Computed properties of RaSnCl5F (Cm)

This crystal was built from RaSnF6 (R-3; itself a constructed crystal) by replacing 83.3% of the F by Cl in an ordered pattern.

How was it computed?
Our DFT code relaxed the cell in r2SCAN, with our DFT code's soft PAW datasets, plane waves to 540 eV, Gaussian smearing of 0.02 eV. That geometry also served for the hybrid HSE06 (our DFT code). A copy was also relaxed with PBEsol (our DFT code).

Computing times, on virtual CPUs of a shared AMD EPYC server
Method | k-points | One run
r2SCAN (our DFT code) | 5×5×5 | 1.8 min on 1 CPU
PBEsol (our DFT code) | 5×5×5 | 70 s on 1 CPU
r2SCAN+SOC (our DFT code) | 5×5×5 | 2.3 min on 2 CPUs
MVS (VASP) | 5×5×5 | not given
HSE06 (our DFT code) | 3×3×3 | 81 s on 1 CPU
HSEsol (VASP) | 3×3×3 | not given
HSE06+BSE (VASP) | 5×5×5 | not given
One run is the wall time to compute the 8-atom cell from scratch, at fixed geometry with those k-points, plus any analysis of its bands, orbitals and charges, which differs between methods. The time of a method with +BSE in its name includes its semilocal bands and screening, but not the run whose gap it borrows.

The cell's proportions changed by 23% as it relaxed. Spin-orbit coupling is left out of the properties listed below, though the crystal holds Ra.

Where are the atoms?
The crystal is monoclinic (Cm). Its primitive cell in extended XYZ format, in Å:
8
Lattice="4.5252 2.6127 3.1835 -4.5474 3.1916 2.7072 0.4903 -5.5339 2.7072" pbc="T T T"
Cl 0.139 2.072 5.823
Cl 0.549 -1.637 2.677
Cl -1.519 -0.877 5.549
Cl 1.864 -0.915 5.823
Cl -1.143 1.294 2.677
F 1.878 1.084 3.451
Sn 0.295 0.17 4.257
Ra 4.101 2.368 3.021

What does the calculation predict?
Band gap (eV): r2SCAN gives 3.08, HSE06 gives 3.90, PBEsol gives 2.43
Formation energy (eV/atom): r2SCAN gives −2.067, PBEsol gives −1.847
Volume per atom (Å³): r2SCAN gives 27.21, PBEsol gives 26.50
Mean static permittivity: r2SCAN gives 8.6
Bulk modulus (GPa): PBEsol gives 20

In r2SCAN the gap is direct; the valence edge is mainly Cl p; the conduction edge is mainly Sn s and Cl p. Excitons were added by the Bethe-Salpeter equation (HSE06+BSE, in VASP), on r2SCAN bands moved rigidly to the gap of HSE06. In tests, such excitons' binding energies lay 10 to 90% above those of published calculations. The ions are held still. In a polar crystal their screening weakens the real binding, at times severalfold if it is well under 1 eV. The equation's k-mesh and limited bands can put its refractive index 5% off, or 10% near the absorption edge. HSE06's gap is often 1 to 3 eV too narrow in a wide-gap crystal, and about 1 eV in a thin film, which puts the excitons too low by as much, and an index up to 15% too high. In HSE06+BSE, the lowest direct exciton's binding energy is 1.27 eV, the lowest bright exciton's energy is 3.19 eV and the mean refractive index at 589 nm is 1.89. The binding energy counts from the smallest direct gap, and that exciton is dark or weak.

What is known of its stability?
At 0 K, r2SCAN finds no imaginary vibration at the zone centre, though PBEsol finds a vibration that is very soft or unstable.